Relaxed structures: Sn(100) on Ta-ended TaN(10−11) (tungsten carbide structure)

The metal film is strained to fit the substrate, and the learned potential PET-MAD placed it. DFT then relaxed the substrate's upper half and the film's two nearest planes, with the rest of the film rigid.

The strained film alone (40 Sn atoms), relaxed in r2SCAN+rVV10:
40
Lattice="-5.153 -2.7372 0 7.1015 -13.6862 0 0 0 30.2733" pbc="T T F"
Sn 1.675 -15.38 15.784
Sn 3.868 -13.287 15.763
Sn 0.248 -12.641 15.765
Sn 2.442 -10.548 15.79
Sn -1.173 -9.906 15.771
Sn 1.026 -7.808 15.753
Sn -2.574 -7.165 15.782
Sn -0.398 -5.064 15.779
Sn -4.009 -4.435 15.756
Sn -1.827 -2.336 15.785
Sn 1.712 -15.446 18.716
Sn 3.832 -13.213 18.697
Sn 0.284 -12.712 18.698
Sn 2.405 -10.48 18.721
Sn -1.121 -9.97 18.706
Sn 0.999 -7.737 18.69
Sn -2.548 -7.235 18.708
Sn -0.429 -5.003 18.709
Sn -3.97 -4.5 18.693
Sn -1.85 -2.265 18.716
Sn 2.014 -16.04 21.698
Sn 0.594 -13.303 21.698
Sn 3.526 -12.619 21.698
Sn -0.826 -10.566 21.698
Sn 2.105 -9.882 21.698
Sn -2.247 -7.829 21.698
Sn 0.685 -7.144 21.698
Sn -3.667 -5.091 21.698
Sn -0.735 -4.407 21.698
Sn -2.156 -1.67 21.698
Sn 1.659 -15.356 24.632
Sn 3.881 -13.303 24.632
Sn 0.239 -12.619 24.632
Sn 2.46 -10.566 24.632
Sn -1.181 -9.882 24.632
Sn 1.04 -7.829 24.632
Sn -2.602 -7.144 24.632
Sn -0.38 -5.091 24.632
Sn -4.022 -4.407 24.632
Sn -1.801 -2.354 24.632

The substrate's slab alone (40 N and 40 Ta atoms), relaxed in r2SCAN+rVV10:
80
Lattice="-5.153 -2.7372 0 7.1015 -13.6862 0 0 0 30.2733" pbc="T T F"
N 3.953 -14.056 5.5
N 0.889 -11.319 5.5
N 4.998 -11.319 5.5
N 1.934 -8.582 5.5
N -1.13 -5.844 5.5
N 2.979 -5.844 5.5
N -4.193 -3.107 5.5
N -0.085 -3.107 5.5
Ta 2.081 -14.909 5.764
Ta 3.126 -12.172 5.764
Ta 0.063 -9.435 5.764
Ta 4.171 -9.435 5.764
Ta -3.001 -6.698 5.764
Ta 1.107 -6.698 5.764
Ta -1.957 -3.961 5.764
Ta -0.912 -1.223 5.764
N 2.05 -13.329 7.324
N 6.159 -13.329 7.324
N -1.013 -10.591 7.324
N 3.095 -10.591 7.324
N 0.032 -7.854 7.324
N -3.032 -5.117 7.324
N 1.076 -5.117 7.324
N -1.988 -2.38 7.324
Ta 4.098 -14.109 7.636
Ta 1.035 -11.372 7.636
Ta 5.143 -11.372 7.636
Ta -2.029 -8.635 7.636
Ta 2.079 -8.635 7.636
Ta -0.984 -5.898 7.636
Ta -4.048 -3.161 7.636
Ta 0.06 -3.16 7.636
N 3.099 -15.294 9.235
N 0.035 -12.557 9.235
N 4.144 -12.557 9.235
N 1.08 -9.82 9.235
N -1.984 -7.083 9.235
N 2.125 -7.083 9.235
N -0.939 -4.346 9.235
N 0.106 -1.608 9.235
Ta 2.089 -13.341 9.552
Ta 6.198 -13.341 9.552
Ta -0.974 -10.604 9.552
Ta 3.134 -10.604 9.552
Ta 0.071 -7.867 9.552
Ta -2.993 -5.13 9.552
Ta 1.115 -5.13 9.552
Ta -1.949 -2.392 9.552
N 1.096 -14.529 11.167
N 5.204 -14.529 11.167
N 2.14 -11.792 11.167
N -0.923 -9.055 11.167
N 3.185 -9.055 11.167
N 0.121 -6.318 11.167
N -2.942 -3.58 11.167
N 1.166 -3.58 11.167
Ta 3.139 -15.309 11.458
Ta 0.076 -12.572 11.458
Ta 4.184 -12.572 11.458
Ta 1.12 -9.835 11.458
Ta -1.943 -7.097 11.458
Ta 2.165 -7.097 11.458
Ta -0.899 -4.36 11.458
Ta 0.146 -1.623 11.458
N 3.225 -13.774 12.994
N 0.161 -11.036 12.994
N 4.27 -11.036 12.994
N 1.206 -8.299 12.994
N -1.858 -5.562 12.994
N 2.251 -5.562 12.994
N -4.921 -2.825 12.994
N -0.813 -2.825 12.994
Ta 1.116 -14.537 13.332
Ta 5.224 -14.537 13.332
Ta 2.16 -11.799 13.332
Ta -0.903 -9.062 13.332
Ta 3.205 -9.062 13.332
Ta 0.141 -6.325 13.332
Ta -2.922 -3.588 13.332
Ta 1.186 -3.588 13.332

The strained film alone (40 Sn atoms), relaxed in r2SCAN+rVV10:
40
Lattice="-5.153 -2.7372 0 7.1015 -13.6862 0 0 0 30.2733" pbc="T T F"
Sn 3.277 -13.204 15.754
Sn 5.924 -11.969 15.782
Sn 1.857 -10.467 15.754
Sn 4.504 -9.231 15.782
Sn 0.436 -7.73 15.754
Sn 3.083 -6.494 15.782
Sn -0.984 -4.992 15.754
Sn 1.663 -3.757 15.782
Sn -2.404 -2.255 15.754
Sn 0.243 -1.02 15.782
Sn 3.911 -14.427 18.474
Sn 6.686 -13.434 18.486
Sn 2.491 -11.69 18.474
Sn 5.266 -10.697 18.486
Sn 1.071 -8.952 18.474
Sn 3.845 -7.96 18.486
Sn -0.35 -6.215 18.474
Sn 2.425 -5.222 18.486
Sn -1.77 -3.478 18.474
Sn 1.005 -2.485 18.486
Sn 3.484 -13.601 21.47
Sn 5.705 -11.548 21.47
Sn 2.064 -10.864 21.47
Sn 4.285 -8.811 21.47
Sn 0.643 -8.127 21.47
Sn 2.865 -6.074 21.47
Sn -0.777 -5.39 21.47
Sn 1.445 -3.337 21.47
Sn -2.197 -2.652 21.47
Sn 0.024 -0.599 21.47
Sn 3.839 -14.286 24.404
Sn 6.771 -13.601 24.404
Sn 2.419 -11.548 24.404
Sn 5.35 -10.864 24.404
Sn 0.999 -8.811 24.404
Sn 3.93 -8.127 24.404
Sn -0.422 -6.074 24.404
Sn 2.51 -5.39 24.404
Sn -1.842 -3.337 24.404
Sn 1.089 -2.652 24.404
